Relaxed surfaces of CaNi4Ga2 (P42/mnm)

Miller indices refer to the conventional cell with roughly a = 7.3 Å, c = 3.8 Å. A slab's termination, or an adsorbate's site, needn't be the most stable one. Unless it was free, the lattice is the bulk crystal's, which may come from another functional.

A (221) slab with H2O added as an adsorbate (20 Ca, 40 Ga, 2 H, 80 Ni and 1 O atoms), relaxed in r2SCAN with the first 77 atoms held:
143
Lattice="10.4419 0 0 0.4936 17.7919 0 0 0 25.5825" pbc="T T F"
Ca 10.382 17.474 5.997
Ga 6.951 15.567 6.408
Ga 1.439 6.639 6.459
Ca 9.358 5.16 7.143
Ca 4.352 14.181 7.123
Ni 9.025 15.066 7.341
Ni 7.629 17.589 7.334
Ga 0.116 2.561 7.355
Ni 1.806 4.395 7.384
Ni 3.504 6.105 7.406
Ni 10.147 8.104 7.386
Ni 2.046 8.685 7.414
Ga 5.503 11.582 7.447
Ni 7.292 13.327 7.374
Ga 2.755 16.551 7.352
Ni 5.236 17.052 7.37
Ga 7.754 7.514 7.452
Ni 8.303 1.926 7.554
Ni 5.952 6.039 7.58
Ni 3.298 10.809 7.575
Ni 1.021 14.965 7.551
Ni 5.799 1.728 7.733
Ni 4.511 3.979 7.741
Ni 0.774 10.669 7.735
Ni 9.985 12.92 7.725
Ga 6.865 3.834 7.962
Ca 8.248 10.452 8.024
Ga 1.901 12.743 7.954
Ca 2.832 1.58 8.059
Ga 4.278 8.239 8.14
Ga 9.533 17.002 8.626
Ni 9.983 1.284 9.278
Ni 6.31 7.821 9.298
Ni 5.001 10.183 9.292
Ni 1.355 16.731 9.272
Ga 10.622 9.202 9.446
Ca 7.034 15.602 9.424
Ga 5.146 0.296 9.467
Ni 7.468 0.871 9.475
Ni 0.652 3.582 9.493
Ga 2.945 4.239 9.46
Ni 4.657 5.909 9.483
Ca 1.657 6.772 9.451
Ni 8.888 7.587 9.538
Ni 2.501 9.784 9.478
Ni 6.147 12.502 9.533
Ga 8.43 13.114 9.454
Ni 10.133 14.797 9.471
Ni 3.896 16.471 9.486
Ni 8.606 3.251 9.662
Ni 7.276 5.629 9.662
Ni 3.632 12.147 9.662
Ni 2.302 14.525 9.662
Ga 9.577 5.355 10.261
Ga 4.603 14.251 10.261
Ca 5.468 3.057 10.485
Ca 0.494 11.953 10.485
Ga 1.359 0.76 10.709
Ga 6.826 9.656 10.709
Ni 3.66 0.485 11.308
Ni 2.33 2.864 11.308
Ni 9.127 9.381 11.308
Ni 7.798 11.76 11.308
Ga 7.947 1.833 11.541
Ni 10.248 2.488 11.468
Ga 5.723 5.81 11.541
Ni 7.486 7.428 11.468
Ca 4.348 8.27 11.541
Ga 2.972 10.729 11.541
Ni 5.273 11.384 11.468
Ga 0.749 14.706 11.541
Ni 2.511 16.323 11.468
Ca 9.815 17.166 11.541
Ni 6.184 0.216 11.614
Ni 3.422 5.155 11.614
Ni 1.21 9.112 11.614
Ni 8.89 14.051 11.614
Ni 0.926 4.791 11.715
Ni 10.033 7.168 11.74
Ni 6.389 13.689 11.744
Ni 5.059 16.075 11.723
Ga 1.774 6.827 12.571
Ga 7.239 15.731 12.552
Ca 8.166 4.574 12.702
Ca 3.202 13.46 12.704
Ga 4.144 2.309 12.887
Ga 9.577 11.199 12.893
Ni 6.44 2.069 13.486
Ni 2.572 4.062 13.542
Ni 5.129 4.391 13.496
Ni 10.278 8.957 13.54
Ni 1.442 10.962 13.495
Ni 10.6 13.287 13.477
Ni 4.835 0.073 13.595
Ca 1.676 0.949 13.647
Ni 9.04 1.756 13.611
Ga 0.297 3.469 13.612
Ni 6.223 6.767 13.61
Ga 8.561 7.343 13.627
Ca 7.047 9.772 13.629
Ni 4.061 10.649 13.606
Ga 5.782 12.336 13.615
Ni 8.065 12.982 13.591
Ni 1.254 15.687 13.6
Ga 3.598 16.25 13.607
Ni 3.743 6.364 13.781
Ni 2.413 8.753 13.776
Ni 9.201 15.259 13.783
Ni 7.869 17.64 13.791
Ga 10.1 17.325 14.496
Ga 4.426 8.307 14.951
Ga 6.832 3.817 15.253
Ca 0.381 6.05 15.326
Ga 1.862 12.72 15.252
Ca 5.798 14.922 15.283
Ni 9.194 3.612 15.367
Ni 7.932 5.91 15.365
Ni 4.218 12.537 15.356
Ni 2.911 14.842 15.363
Ni 5.418 5.762 15.536
Ni 2.781 10.495 15.531
Ni 0.425 14.637 15.535
Ni 7.724 1.583 15.552
Ga 3.208 4.975 15.624
Ga 0.958 9.032 15.621
Ga 5.977 0.001 15.713
Ni 10.155 1.475 15.741
Ni 1.432 3.222 15.7
Ni 6.657 7.881 15.675
Ni 9.003 8.446 15.695
Ni 5.222 10.424 15.684
Ni 6.914 12.148 15.696
Ga 8.605 14.007 15.719
Ni 1.608 16.782 15.722
Ni 3.987 17.302 15.709
Ca 4.376 2.376 16.01
Ca 9.796 11.394 15.983
Ga 7.284 9.913 16.635
Ga 1.787 0.997 16.677
Ca 9.283 16.905 17.201
H 0.51 15.008 18.292
H 1.271 16.316 18.318
O 0.446 15.911 18.651

A (221) slab with NH3 added as an adsorbate (20 Ca, 40 Ga, 3 H, 1 N and 80 Ni atoms), relaxed in r2SCAN with the first 77 atoms held:
144
Lattice="10.4419 0 0 0.4936 17.7919 0 0 0 25.5825" pbc="T T F"
Ca 10.382 17.474 5.997
Ga 6.951 15.567 6.408
Ga 1.439 6.639 6.459
Ca 9.358 5.16 7.143
Ca 4.352 14.181 7.123
Ni 9.025 15.066 7.341
Ni 7.629 17.589 7.334
Ga 0.116 2.561 7.355
Ni 1.806 4.395 7.384
Ni 3.504 6.105 7.406
Ni 10.147 8.104 7.386
Ni 2.046 8.685 7.414
Ga 5.503 11.582 7.447
Ni 7.292 13.327 7.374
Ga 2.755 16.551 7.352
Ni 5.236 17.052 7.37
Ga 7.754 7.514 7.452
Ni 8.303 1.926 7.554
Ni 5.952 6.039 7.58
Ni 3.298 10.809 7.575
Ni 1.021 14.965 7.551
Ni 5.799 1.728 7.733
Ni 4.511 3.979 7.741
Ni 0.774 10.669 7.735
Ni 9.985 12.92 7.725
Ga 6.865 3.834 7.962
Ca 8.248 10.452 8.024
Ga 1.901 12.743 7.954
Ca 2.832 1.58 8.059
Ga 4.278 8.239 8.14
Ga 9.533 17.002 8.626
Ni 9.983 1.284 9.278
Ni 6.31 7.821 9.298
Ni 5.001 10.183 9.292
Ni 1.355 16.731 9.272
Ga 10.622 9.202 9.446
Ca 7.034 15.602 9.424
Ga 5.146 0.296 9.467
Ni 7.468 0.871 9.475
Ni 0.652 3.582 9.493
Ga 2.945 4.239 9.46
Ni 4.657 5.909 9.483
Ca 1.657 6.772 9.451
Ni 8.888 7.587 9.538
Ni 2.501 9.784 9.478
Ni 6.147 12.502 9.533
Ga 8.43 13.114 9.454
Ni 10.133 14.797 9.471
Ni 3.896 16.471 9.486
Ni 8.606 3.251 9.662
Ni 7.276 5.629 9.662
Ni 3.632 12.147 9.662
Ni 2.302 14.525 9.662
Ga 9.577 5.355 10.261
Ga 4.603 14.251 10.261
Ca 5.468 3.057 10.485
Ca 0.494 11.953 10.485
Ga 1.359 0.76 10.709
Ga 6.826 9.656 10.709
Ni 3.66 0.485 11.308
Ni 2.33 2.864 11.308
Ni 9.127 9.381 11.308
Ni 7.798 11.76 11.308
Ga 7.947 1.833 11.541
Ni 10.248 2.488 11.468
Ga 5.723 5.81 11.541
Ni 7.486 7.428 11.468
Ca 4.348 8.27 11.541
Ga 2.972 10.729 11.541
Ni 5.273 11.384 11.468
Ga 0.749 14.706 11.541
Ni 2.511 16.323 11.468
Ca 9.815 17.166 11.541
Ni 6.184 0.216 11.614
Ni 3.422 5.155 11.614
Ni 1.21 9.112 11.614
Ni 8.89 14.051 11.614
Ni 0.925 4.791 11.717
Ni 10.033 7.168 11.741
Ni 6.388 13.689 11.744
Ni 5.06 16.075 11.723
Ga 7.242 15.731 12.55
Ga 1.776 6.828 12.567
Ca 8.166 4.574 12.702
Ca 3.202 13.46 12.703
Ga 4.145 2.309 12.883
Ga 9.577 11.2 12.89
Ni 6.44 2.068 13.486
Ni 2.574 4.06 13.544
Ni 5.129 4.391 13.495
Ni 10.278 8.958 13.542
Ni 1.442 10.963 13.492
Ni 10.597 13.289 13.481
Ni 4.834 0.073 13.595
Ca 1.679 0.948 13.647
Ni 9.038 1.757 13.612
Ga 0.297 3.466 13.612
Ni 6.222 6.767 13.61
Ga 8.56 7.344 13.627
Ca 7.046 9.772 13.629
Ni 4.059 10.648 13.607
Ga 5.78 12.334 13.616
Ni 8.063 12.98 13.588
Ni 1.254 15.685 13.605
Ga 3.599 16.248 13.605
Ni 3.742 6.362 13.782
Ni 2.412 8.753 13.776
Ni 9.199 15.261 13.788
Ni 7.868 17.638 13.794
Ga 10.104 17.331 14.487
Ga 4.425 8.306 14.951
Ga 1.861 12.72 15.248
Ga 6.832 3.817 15.254
Ca 0.382 6.051 15.313
Ca 5.801 14.924 15.271
Ni 9.194 3.614 15.367
Ni 7.932 5.911 15.366
Ni 4.217 12.539 15.358
Ni 2.91 14.842 15.363
Ni 5.418 5.761 15.536
Ni 2.777 10.496 15.53
Ni 0.424 14.642 15.543
Ni 7.723 1.584 15.553
Ga 3.207 4.977 15.628
Ga 0.96 9.026 15.625
Ga 5.975 0.001 15.716
Ni 10.155 1.478 15.74
Ni 1.431 3.224 15.702
Ni 6.655 7.881 15.676
Ni 9.002 8.444 15.697
Ni 5.219 10.424 15.686
Ni 6.912 12.146 15.697
Ga 8.604 13.995 15.713
Ni 1.597 16.775 15.734
Ni 3.983 17.301 15.707
Ca 4.371 2.375 15.994
Ca 9.796 11.385 15.97
Ga 7.283 9.912 16.636
Ga 1.786 0.995 16.676
Ca 9.283 16.865 17.176
H 1.011 15.826 18.506
N 10.673 16.134 19.091
H 10.403 15.333 19.652
H 0.616 16.825 19.727

A (310) slab (8 Ca, 16 Ga and 32 Ni atoms), relaxed in RPBE:
56
Lattice="3.8634 0 0 0 23.3092 0 0 0 24.0912" pbc="T T F"
Ga 1.932 22.99 7.461
Ni 1.932 6.903 8.193
Ga 0 19.971 8.153
Ca 1.932 13.383 8.29
Ca 0 2.212 8.37
Ga 0 8.308 8.545
Ni 0 17.075 8.534
Ni 1.932 18.536 8.534
Ni 0 22.448 8.623
Ni 0 5.699 8.892
Ni 0 11.158 8.994
Ni 1.932 9.569 9.173
Ni 1.932 20.973 9.31
Ga 1.932 4.403 9.488
Ga 1.932 16.315 9.75
Ni 1.932 0.098 9.998
Ni 1.932 11.47 10.647
Ga 0 12.997 10.57
Ni 0 9.644 10.834
Ni 0 15.425 10.844
Ca 1.932 7.024 10.91
Ca 0 18.577 10.87
Ni 0 21.915 10.947
Ga 0 1.116 11.1
Ni 0 4.285 11.084
Ni 1.932 2.58 11.165
Ni 1.932 13.959 11.737
Ga 1.932 20.727 11.789
Ga 1.932 9.575 12.302
Ni 1.932 16.343 12.355
Ni 1.932 4.413 12.927
Ni 0 2.708 13.007
Ga 0 5.876 12.992
Ni 0 8.387 13.144
Ca 0 11.725 13.221
Ni 0 14.877 13.248
Ca 1.932 23.278 13.181
Ni 0 20.658 13.257
Ni 1.932 18.832 13.444
Ga 0 17.305 13.522
Ni 1.932 6.895 14.093
Ga 1.932 13.987 14.341
Ga 1.932 2.59 14.603
Ni 1.932 9.329 14.781
Ni 1.932 20.733 14.918
Ni 0 19.144 15.097
Ni 0 1.294 15.199
Ni 0 7.854 15.468
Ga 0 21.994 15.546
Ni 1.932 11.766 15.558
Ni 0 13.227 15.557
Ca 0 4.78 15.721
Ca 1.932 16.919 15.801
Ni 1.932 0.09 15.898
Ga 0 10.331 15.938
Ga 1.932 7.312 16.63

A (310) slab with O added as an adsorbate (16 Ca, 32 Ga, 64 Ni and 1 O atoms), relaxed in RPBE with the first 56 atoms held:
113
Lattice="7.7268 0 0 0 23.3092 0 0 0 24.0912" pbc="T T F"
Ga 1.932 22.99 6.211
Ga 5.795 22.99 6.211
Ni 1.932 6.903 6.943
Ni 5.795 6.903 6.943
Ga 0 19.971 6.903
Ga 3.863 19.971 6.903
Ca 1.932 13.383 7.04
Ca 5.795 13.383 7.04
Ca 0 2.212 7.12
Ca 3.863 2.212 7.12
Ga 0 8.308 7.295
Ga 3.863 8.308 7.295
Ni 0 17.075 7.284
Ni 3.863 17.075 7.284
Ni 1.932 18.536 7.284
Ni 5.795 18.536 7.284
Ni 0 22.448 7.373
Ni 3.863 22.448 7.373
Ni 0 5.699 7.642
Ni 3.863 5.699 7.642
Ni 0 11.158 7.744
Ni 3.863 11.158 7.744
Ni 1.932 9.569 7.923
Ni 5.795 9.569 7.923
Ni 1.932 20.973 8.06
Ni 5.795 20.973 8.06
Ga 1.932 4.403 8.238
Ga 5.795 4.403 8.238
Ga 1.932 16.315 8.5
Ga 5.795 16.315 8.5
Ni 1.932 0.098 8.748
Ni 5.795 0.098 8.748
Ga 0 12.997 9.32
Ga 3.863 12.997 9.32
Ni 1.932 11.47 9.397
Ni 5.795 11.47 9.397
Ni 0 9.644 9.584
Ni 3.863 9.644 9.584
Ni 0 15.425 9.594
Ni 3.863 15.425 9.594
Ca 0 18.577 9.62
Ca 3.863 18.577 9.62
Ca 1.932 7.024 9.66
Ca 5.795 7.024 9.66
Ni 0 21.915 9.697
Ni 3.863 21.915 9.697
Ga 0 1.116 9.85
Ga 3.863 1.116 9.85
Ni 0 4.285 9.834
Ni 3.863 4.285 9.834
Ni 1.932 2.58 9.915
Ni 5.795 2.58 9.915
Ni 1.932 13.959 10.487
Ni 5.795 13.959 10.487
Ga 1.932 20.727 10.539
Ga 5.795 20.727 10.539
Ga 1.932 9.573 11.052
Ga 5.795 9.573 11.052
Ni 1.943 16.344 11.12
Ni 5.783 16.344 11.12
Ni 1.932 4.41 11.671
Ni 5.795 4.409 11.671
Ga 0 5.872 11.741
Ga 3.863 5.874 11.745
Ni 0 2.708 11.757
Ni 3.863 2.708 11.755
Ni 0 8.382 11.895
Ni 3.863 8.384 11.896
Ca 1.931 23.284 11.921
Ca 5.796 23.284 11.921
Ca 0 11.722 11.964
Ca 3.864 11.719 11.97
Ni 0.001 14.908 12.007
Ni 3.863 14.864 11.989
Ni 0 20.565 12.034
Ni 3.864 20.673 11.984
Ga -0.001 17.362 12.208
Ni 1.944 18.825 12.198
Ni 5.782 18.824 12.199
Ga 3.863 17.293 12.34
Ni 1.93 6.894 12.842
Ni 5.797 6.894 12.842
Ga 1.927 13.969 13.07
Ga 5.801 13.972 13.071
Ga 1.933 2.591 13.355
Ga 5.794 2.591 13.355
Ni 1.931 9.327 13.529
Ni 5.796 9.328 13.528
Ni 1.942 20.764 13.612
Ni 5.785 20.762 13.614
Ni 3.862 19.188 13.848
Ni 0 1.293 13.935
Ni 3.863 1.295 13.945
Ni 0.001 19.163 13.992
Ni 3.864 7.847 14.218
Ni 0 7.857 14.221
Ni 1.942 11.763 14.305
Ni 5.785 11.763 14.304
Ni 0 13.21 14.294
Ni 3.864 13.238 14.301
Ga 0 21.984 14.274
Ga 3.864 22.004 14.294
Ca 0 4.781 14.473
Ca 3.863 4.779 14.477
Ni 1.926 0.094 14.632
Ni 5.801 0.094 14.633
Ga 0 10.341 14.684
Ga 3.864 10.321 14.688
Ca 1.847 16.794 14.665
Ca 5.878 16.799 14.666
O 0.001 17.684 15.206
Ga 1.931 7.302 15.381
Ga 5.796 7.302 15.381

A (310) slab with O added as an adsorbate (16 Ca, 32 Ga, 64 Ni and 1 O atoms), relaxed in RPBE with the first 56 atoms held:
113
Lattice="7.7268 0 0 0 23.3092 0 0 0 24.0912" pbc="T T F"
Ga 1.932 22.99 6.211
Ga 5.795 22.99 6.211
Ni 1.932 6.903 6.943
Ni 5.795 6.903 6.943
Ga 0 19.971 6.903
Ga 3.863 19.971 6.903
Ca 1.932 13.383 7.04
Ca 5.795 13.383 7.04
Ca 0 2.212 7.12
Ca 3.863 2.212 7.12
Ga 0 8.308 7.295
Ga 3.863 8.308 7.295
Ni 0 17.075 7.284
Ni 3.863 17.075 7.284
Ni 1.932 18.536 7.284
Ni 5.795 18.536 7.284
Ni 0 22.448 7.373
Ni 3.863 22.448 7.373
Ni 0 5.699 7.642
Ni 3.863 5.699 7.642
Ni 0 11.158 7.744
Ni 3.863 11.158 7.744
Ni 1.932 9.569 7.923
Ni 5.795 9.569 7.923
Ni 1.932 20.973 8.06
Ni 5.795 20.973 8.06
Ga 1.932 4.403 8.238
Ga 5.795 4.403 8.238
Ga 1.932 16.315 8.5
Ga 5.795 16.315 8.5
Ni 1.932 0.098 8.748
Ni 5.795 0.098 8.748
Ga 0 12.997 9.32
Ga 3.863 12.997 9.32
Ni 1.932 11.47 9.397
Ni 5.795 11.47 9.397
Ni 0 9.644 9.584
Ni 3.863 9.644 9.584
Ni 0 15.425 9.594
Ni 3.863 15.425 9.594
Ca 0 18.577 9.62
Ca 3.863 18.577 9.62
Ca 1.932 7.024 9.66
Ca 5.795 7.024 9.66
Ni 0 21.915 9.697
Ni 3.863 21.915 9.697
Ga 0 1.116 9.85
Ga 3.863 1.116 9.85
Ni 0 4.285 9.834
Ni 3.863 4.285 9.834
Ni 1.932 2.58 9.915
Ni 5.795 2.58 9.915
Ni 1.932 13.959 10.487
Ni 5.795 13.959 10.487
Ga 1.932 20.727 10.539
Ga 5.795 20.727 10.539
Ga 5.795 9.595 11.043
Ga 1.932 9.564 11.058
Ni 1.932 16.344 11.106
Ni 5.795 16.344 11.107
Ni 1.932 4.415 11.613
Ni 5.795 4.419 11.633
Ni 3.885 2.722 11.748
Ni 7.705 2.722 11.748
Ga 0.003 5.841 11.862
Ga 3.86 5.841 11.862
Ni 3.885 8.397 11.875
Ni 7.705 8.397 11.875
Ca 1.932 23.243 11.918
Ca 5.795 23.288 11.931
Ca 0.01 11.728 11.978
Ca 3.853 11.728 11.978
Ni 0.001 14.876 11.988
Ni 3.862 14.876 11.988
Ni 0.001 20.666 12.012
Ni 3.863 20.666 12.012
Ni 1.932 18.835 12.193
Ni 5.795 18.834 12.191
Ga 0.001 17.304 12.275
Ga 3.862 17.304 12.275
Ni 5.795 6.931 12.845
Ni 1.932 7 12.768
Ga 1.932 14.008 13.098
Ga 5.795 13.998 13.087
Ga 1.932 2.55 13.235
Ga 5.795 2.623 13.358
Ni 1.932 9.384 13.513
Ni 5.795 9.353 13.524
Ni 1.932 20.732 13.679
Ni 5.795 20.741 13.665
Ni 3.869 19.145 13.845
Ni 7.721 19.145 13.845
Ni 0 1.301 13.928
Ni 3.863 1.301 13.928
Ni 0.036 7.889 14.208
Ni 3.828 7.889 14.208
Ni 1.932 11.799 14.33
Ni 5.795 11.789 14.304
Ni 3.865 13.256 14.312
Ni 7.725 13.256 14.312
Ga 3.865 22.006 14.294
Ga 7.725 22.006 14.294
Ni 1.932 0.102 14.631
Ni 5.795 0.117 14.646
Ca 5.795 16.925 14.564
Ca 1.932 16.964 14.571
Ga 3.866 10.36 14.697
Ga 7.724 10.36 14.697
Ca 0.116 4.697 14.751
Ca 3.747 4.697 14.751
Ga 5.795 7.375 15.338
Ga 1.932 7.128 15.382
O 1.932 5.259 15.796

A (310) slab with O2H added as an adsorbate (16 Ca, 32 Ga, 1 H, 64 Ni and 2 O atoms), relaxed in RPBE with the first 56 atoms held:
115
Lattice="7.7268 0 0 0 23.3092 0 0 0 24.0912" pbc="T T F"
Ga 1.932 22.99 6.211
Ga 5.795 22.99 6.211
Ni 1.932 6.903 6.943
Ni 5.795 6.903 6.943
Ga 0 19.971 6.903
Ga 3.863 19.971 6.903
Ca 1.932 13.383 7.04
Ca 5.795 13.383 7.04
Ca 0 2.212 7.12
Ca 3.863 2.212 7.12
Ga 0 8.308 7.295
Ga 3.863 8.308 7.295
Ni 0 17.075 7.284
Ni 3.863 17.075 7.284
Ni 1.932 18.536 7.284
Ni 5.795 18.536 7.284
Ni 0 22.448 7.373
Ni 3.863 22.448 7.373
Ni 0 5.699 7.642
Ni 3.863 5.699 7.642
Ni 0 11.158 7.744
Ni 3.863 11.158 7.744
Ni 1.932 9.569 7.923
Ni 5.795 9.569 7.923
Ni 1.932 20.973 8.06
Ni 5.795 20.973 8.06
Ga 1.932 4.403 8.238
Ga 5.795 4.403 8.238
Ga 1.932 16.315 8.5
Ga 5.795 16.315 8.5
Ni 1.932 0.098 8.748
Ni 5.795 0.098 8.748
Ga 0 12.997 9.32
Ga 3.863 12.997 9.32
Ni 1.932 11.47 9.397
Ni 5.795 11.47 9.397
Ni 0 9.644 9.584
Ni 3.863 9.644 9.584
Ni 0 15.425 9.594
Ni 3.863 15.425 9.594
Ca 0 18.577 9.62
Ca 3.863 18.577 9.62
Ca 1.932 7.024 9.66
Ca 5.795 7.024 9.66
Ni 0 21.915 9.697
Ni 3.863 21.915 9.697
Ga 0 1.116 9.85
Ga 3.863 1.116 9.85
Ni 0 4.285 9.834
Ni 3.863 4.285 9.834
Ni 1.932 2.58 9.915
Ni 5.795 2.58 9.915
Ni 1.932 13.959 10.487
Ni 5.795 13.959 10.487
Ga 1.932 20.727 10.539
Ga 5.795 20.727 10.539
Ga 1.93 9.575 11.028
Ga 5.796 9.578 11.051
Ni 1.932 16.344 11.103
Ni 5.795 16.344 11.106
Ni 1.937 4.42 11.627
Ni 5.79 4.425 11.633
Ni 3.893 2.721 11.747
Ni 7.699 2.726 11.747
Ga 3.856 5.863 11.827
Ga 0.006 5.839 11.864
Ni 0.001 8.399 11.902
Ni 3.861 8.404 11.901
Ca 1.933 23.236 11.916
Ca 5.794 23.292 11.931
Ca 0.003 11.73 11.973
Ca 3.859 11.73 11.972
Ni 0 14.878 11.991
Ni 3.862 14.878 11.991
Ni 0.001 20.662 12.012
Ni 3.864 20.663 12.012
Ni 1.932 18.833 12.193
Ni 5.796 18.834 12.193
Ga 0.001 17.306 12.272
Ga 3.863 17.305 12.272
Ni 5.793 6.93 12.835
Ni 1.931 6.947 12.856
Ga 1.931 14.002 13.093
Ga 5.794 13.995 13.087
Ga 1.931 2.542 13.21
Ga 5.804 2.635 13.367
Ni 5.792 9.348 13.529
Ni 1.929 9.39 13.481
Ni 1.934 20.729 13.679
Ni 5.797 20.74 13.665
Ni 3.868 19.143 13.848
Ni 7.724 19.143 13.848
Ni 0.004 1.285 13.909
Ni 3.867 1.303 13.924
Ni 0.008 7.859 14.226
Ni 3.848 7.855 14.224
Ni 1.93 11.79 14.321
Ni 5.794 11.788 14.31
Ni 3.862 13.248 14.308
Ni 7.725 13.25 14.307
Ga 0.002 22.008 14.291
Ga 3.866 22.007 14.292
Ni 1.936 0.111 14.631
Ni 5.796 0.114 14.647
Ca 1.933 16.935 14.564
Ca 5.796 16.916 14.556
Ca 3.752 4.748 14.654
Ga 3.868 10.352 14.681
Ga 7.718 10.353 14.683
Ca 0.109 4.776 14.778
Ga 5.789 7.344 15.364
Ga 1.929 7.735 15.498
O 1.992 4.464 15.969
H 1.388 2.6 16.079
O 1.09 3.431 16.534

A (310) slab with O2H added as an adsorbate (16 Ca, 32 Ga, 1 H, 64 Ni and 2 O atoms), relaxed in RPBE with the first 56 atoms held:
115
Lattice="7.7268 0 0 0 23.3092 0 0 0 24.0912" pbc="T T F"
Ga 1.932 22.99 6.211
Ga 5.795 22.99 6.211
Ni 1.932 6.903 6.943
Ni 5.795 6.903 6.943
Ga 0 19.971 6.903
Ga 3.863 19.971 6.903
Ca 1.932 13.383 7.04
Ca 5.795 13.383 7.04
Ca 0 2.212 7.12
Ca 3.863 2.212 7.12
Ga 0 8.308 7.295
Ga 3.863 8.308 7.295
Ni 0 17.075 7.284
Ni 3.863 17.075 7.284
Ni 1.932 18.536 7.284
Ni 5.795 18.536 7.284
Ni 0 22.448 7.373
Ni 3.863 22.448 7.373
Ni 0 5.699 7.642
Ni 3.863 5.699 7.642
Ni 0 11.158 7.744
Ni 3.863 11.158 7.744
Ni 1.932 9.569 7.923
Ni 5.795 9.569 7.923
Ni 1.932 20.973 8.06
Ni 5.795 20.973 8.06
Ga 1.932 4.403 8.238
Ga 5.795 4.403 8.238
Ga 1.932 16.315 8.5
Ga 5.795 16.315 8.5
Ni 1.932 0.098 8.748
Ni 5.795 0.098 8.748
Ga 0 12.997 9.32
Ga 3.863 12.997 9.32
Ni 1.932 11.47 9.397
Ni 5.795 11.47 9.397
Ni 0 9.644 9.584
Ni 3.863 9.644 9.584
Ni 0 15.425 9.594
Ni 3.863 15.425 9.594
Ca 0 18.577 9.62
Ca 3.863 18.577 9.62
Ca 1.932 7.024 9.66
Ca 5.795 7.024 9.66
Ni 0 21.915 9.697
Ni 3.863 21.915 9.697
Ga 0 1.116 9.85
Ga 3.863 1.116 9.85
Ni 0 4.285 9.834
Ni 3.863 4.285 9.834
Ni 1.932 2.58 9.915
Ni 5.795 2.58 9.915
Ni 1.932 13.959 10.487
Ni 5.795 13.959 10.487
Ga 1.932 20.727 10.539
Ga 5.795 20.727 10.539
Ga 1.932 9.579 11.024
Ga 5.793 9.579 11.049
Ni 1.932 16.343 11.102
Ni 5.795 16.343 11.104
Ni 1.93 4.414 11.647
Ni 5.795 4.426 11.629
Ni 3.891 2.724 11.755
Ni 7.703 2.722 11.754
Ga 0.006 5.856 11.82
Ga 3.854 5.845 11.869
Ni 0.002 8.404 11.897
Ni 3.859 8.402 11.9
Ca 1.932 23.238 11.908
Ca 5.797 23.294 11.93
Ca 0.002 11.731 11.972
Ca 3.859 11.732 11.975
Ni 0 14.877 11.989
Ni 3.862 14.877 11.991
Ni 0.001 20.656 12.009
Ni 3.863 20.656 12.009
Ni 1.932 18.83 12.192
Ni 5.796 18.83 12.19
Ga 0.002 17.302 12.271
Ga 3.862 17.303 12.27
Ni 5.801 6.933 12.833
Ni 1.921 6.955 12.855
Ga 1.929 14.004 13.094
Ga 5.796 13.995 13.085
Ga 1.934 2.533 13.239
Ga 5.802 2.65 13.377
Ni 1.928 9.399 13.479
Ni 5.792 9.356 13.524
Ni 1.933 20.724 13.674
Ni 5.798 20.733 13.664
Ni 3.869 19.139 13.846
Ni 7.724 19.138 13.846
Ni 3.881 1.272 13.89
Ni 7.718 1.277 13.9
Ni 0.005 7.878 14.22
Ni 3.85 7.855 14.216
Ni 1.936 11.794 14.323
Ni 5.787 11.792 14.313
Ni 7.725 13.246 14.307
Ni 3.862 13.261 14.308
Ga 0.004 21.999 14.284
Ga 3.865 21.995 14.284
Ni 1.937 0.099 14.613
Ni 5.798 0.094 14.649
Ca 1.933 16.931 14.563
Ca 5.795 16.91 14.553
Ca 0.132 4.826 14.675
Ga 3.868 10.35 14.686
Ga 7.716 10.368 14.686
Ca 3.76 4.735 14.766
Ga 5.792 7.348 15.36
Ga 1.925 7.813 15.5
O 1.883 4.338 15.948
O 2.812 4.823 17.001
H 2.507 5.75 17.141
